Relaxed crystal structures

ScMoN2 (Pnma), relaxed in r2SCAN:
{"group": "Pnma", "cell": {"a": 5.485, "b": 3.042, "c": 10.212}, "sites": [["Sc", "4c", 0.0789, 0.25, 0.1468], ["Mo", "4c", 0.4287, 0.25, 0.9062], ["N", "4c", 0.1588, 0.25, 0.7544], ["N", "4c", 0.2754, 0.25, 0.4981]]}
